Relaxed surfaces of Ni8Pd (I4/mmm)

Miller indices refer to the conventional cell with roughly a = 7.6 Å, c = 3.6 Å. A slab's termination, or an adsorbate's site, needn't be the most stable one. Unless it was free, the lattice is the bulk crystal's, which may come from another functional.

A (301) slab (40 Ni and 5 Pd atoms, net moment 32 μB), relaxed in r2SCAN:
45
Lattice="7.4973 0 0 3.7374 6.4993 0 0 0 22.5135" pbc="T T F"
Pd 4.978 2.88 7.072
Ni 3.757 0.644 7.199
Ni 1.205 0.697 7.189
Ni 6.258 0.671 7.211
Ni 2.431 2.936 7.199
Ni 7.534 2.887 7.225
Ni 8.722 5.046 7.219
Ni 3.701 5.09 7.211
Ni 6.258 5.092 7.225
Pd 2.49 1.44 9.249
Ni 5.024 1.44 9.215
Ni 7.45 1.465 9.18
Ni 3.753 3.638 9.215
Ni 6.239 3.609 9.21
Ni 8.713 3.634 9.225
Ni 4.984 5.728 9.18
Ni 7.494 5.741 9.225
Ni 9.956 5.76 9.193
Ni 4.958 0.039 11.2
Ni 2.505 4.279 11.2
Ni 7.455 4.313 11.213
Pd 0 0 11.257
Ni 3.78 2.187 11.301
Ni 6.223 2.202 11.257
Ni 8.729 2.221 11.314
Ni 5.011 4.297 11.257
Ni 6.277 6.46 11.314
Ni 1.278 0.74 13.321
Ni 3.741 0.758 13.288
Ni 6.251 0.771 13.333
Ni 2.522 2.865 13.288
Ni 4.996 2.89 13.303
Ni 7.481 2.862 13.299
Ni 3.785 5.034 13.333
Ni 6.21 5.059 13.299
Pd 8.745 5.059 13.264
Ni 4.977 1.408 15.289
Ni 7.533 1.409 15.303
Ni 2.512 1.453 15.295
Ni 3.701 3.613 15.289
Ni 8.803 3.563 15.314
Ni 4.977 5.828 15.303
Ni 10.03 5.802 15.324
Ni 7.477 5.855 15.314
Pd 6.256 3.619 15.442

A (301) slab with O added as an adsorbate (40 Ni, 1 O and 5 Pd atoms, net moment 33.9 μB), relaxed in r2SCAN with the first 27 atoms held:
46
Lattice="7.4973 0 0 3.7374 6.4993 0 0 0 22.5135" pbc="T T F"
Pd 4.978 2.88 5.822
Ni 3.757 0.644 5.949
Ni 1.205 0.697 5.939
Ni 2.431 2.936 5.949
Ni 6.258 0.671 5.961
Ni 7.534 2.887 5.975
Ni 8.722 5.046 5.969
Ni 3.701 5.09 5.961
Ni 6.258 5.092 5.975
Ni 7.45 1.465 7.93
Ni 4.984 5.728 7.93
Ni 9.956 5.76 7.943
Pd 2.49 1.44 7.999
Ni 5.024 1.44 7.965
Ni 3.753 3.638 7.965
Ni 6.239 3.609 7.96
Ni 8.713 3.634 7.975
Ni 7.494 5.741 7.975
Ni 4.958 0.039 9.95
Ni 2.505 4.279 9.95
Pd 0 0 10.007
Ni 6.223 2.202 10.007
Ni 5.011 4.297 10.007
Ni 7.455 4.313 9.963
Ni 3.78 2.187 10.051
Ni 8.729 2.221 10.064
Ni 6.277 6.46 10.064
Ni 3.73 0.759 12.047
Ni 2.523 2.856 12.037
Ni 4.998 2.884 12.044
Ni 7.483 2.853 12.04
Pd 8.746 5.045 12.02
Ni 6.211 5.058 12.042
Ni 1.279 0.745 12.076
Ni 6.265 0.773 12.088
Ni 3.782 5.034 12.069
Ni 4.983 1.407 14.015
Ni 3.739 3.646 14.02
Ni 4.974 5.786 14.04
Ni 7.481 5.85 14.048
Ni 2.552 1.436 14.106
Ni 7.489 1.388 14.119
Ni 8.809 3.64 14.127
Ni 10.029 5.805 14.052
Pd 6.237 3.632 14.181
O 1.267 2.156 15.195

A (301) slab with O added as an adsorbate (40 Ni, 1 O and 5 Pd atoms, net moment 34.1 μB), relaxed in r2SCAN with the first 27 atoms held:
46
Lattice="7.4973 0 0 3.7374 6.4993 0 0 0 22.5135" pbc="T T F"
Pd 4.978 2.88 5.822
Ni 3.757 0.644 5.949
Ni 1.205 0.697 5.939
Ni 2.431 2.936 5.949
Ni 6.258 0.671 5.961
Ni 7.534 2.887 5.975
Ni 8.722 5.046 5.969
Ni 3.701 5.09 5.961
Ni 6.258 5.092 5.975
Ni 7.45 1.465 7.93
Ni 4.984 5.728 7.93
Ni 9.956 5.76 7.943
Pd 2.49 1.44 7.999
Ni 5.024 1.44 7.965
Ni 3.753 3.638 7.965
Ni 6.239 3.609 7.96
Ni 8.713 3.634 7.975
Ni 7.494 5.741 7.975
Ni 4.958 0.039 9.95
Ni 2.505 4.279 9.95
Pd 0 0 10.007
Ni 6.223 2.202 10.007
Ni 5.011 4.297 10.007
Ni 7.455 4.313 9.963
Ni 3.78 2.187 10.051
Ni 8.729 2.221 10.064
Ni 6.277 6.46 10.064
Ni 3.737 0.753 12.04
Ni 2.515 2.864 12.04
Ni 5.001 2.893 12.037
Pd 8.746 5.06 12.013
Ni 1.279 0.74 12.056
Ni 6.257 0.765 12.089
Ni 7.49 2.86 12.052
Ni 3.782 5.042 12.089
Ni 6.213 5.068 12.052
Ni 2.504 1.449 14.023
Ni 4.971 1.449 14.014
Ni 7.537 1.409 14.038
Ni 3.734 3.587 14.014
Ni 4.978 5.831 14.038
Ni 8.811 3.524 14.137
Ni 7.447 5.881 14.137
Pd 6.236 3.608 14.18
Ni 10.062 5.821 14.152
O 8.726 5.048 15.162

A (301) slab with O added as an adsorbate (40 Ni, 1 O and 5 Pd atoms, net moment 34 μB), relaxed in r2SCAN with the first 27 atoms held:
46
Lattice="7.4973 0 0 3.7374 6.4993 0 0 0 22.5135" pbc="T T F"
Pd 4.978 2.88 5.822
Ni 3.757 0.644 5.949
Ni 1.205 0.697 5.939
Ni 2.431 2.936 5.949
Ni 6.258 0.671 5.961
Ni 7.534 2.887 5.975
Ni 8.722 5.046 5.969
Ni 3.701 5.09 5.961
Ni 6.258 5.092 5.975
Ni 7.45 1.465 7.93
Ni 4.984 5.728 7.93
Ni 9.956 5.76 7.943
Pd 2.49 1.44 7.999
Ni 5.024 1.44 7.965
Ni 3.753 3.638 7.965
Ni 6.239 3.609 7.96
Ni 8.713 3.634 7.975
Ni 7.494 5.741 7.975
Ni 4.958 0.039 9.95
Ni 2.505 4.279 9.95
Pd 0 0 10.007
Ni 6.223 2.202 10.007
Ni 5.011 4.297 10.007
Ni 7.455 4.313 9.963
Ni 3.78 2.187 10.051
Ni 8.729 2.221 10.064
Ni 6.277 6.46 10.064
Ni 3.742 0.769 12.041
Ni 2.518 2.87 12.021
Ni 6.208 5.056 12.035
Pd 8.751 5.067 12.023
Ni 1.269 0.749 12.074
Ni 6.242 0.779 12.066
Ni 4.988 2.886 12.058
Ni 7.486 2.856 12.054
Ni 3.776 5.035 12.083
Ni 2.5 1.457 14.024
Ni 3.694 3.611 14.024
Ni 4.994 5.809 14.022
Ni 7.432 5.841 14.037
Ni 4.926 1.424 14.108
Ni 7.569 1.426 14.123
Ni 8.797 3.565 14.054
Pd 6.25 3.64 14.18
Ni 10.006 5.739 14.163
O 6.242 0.754 15.204
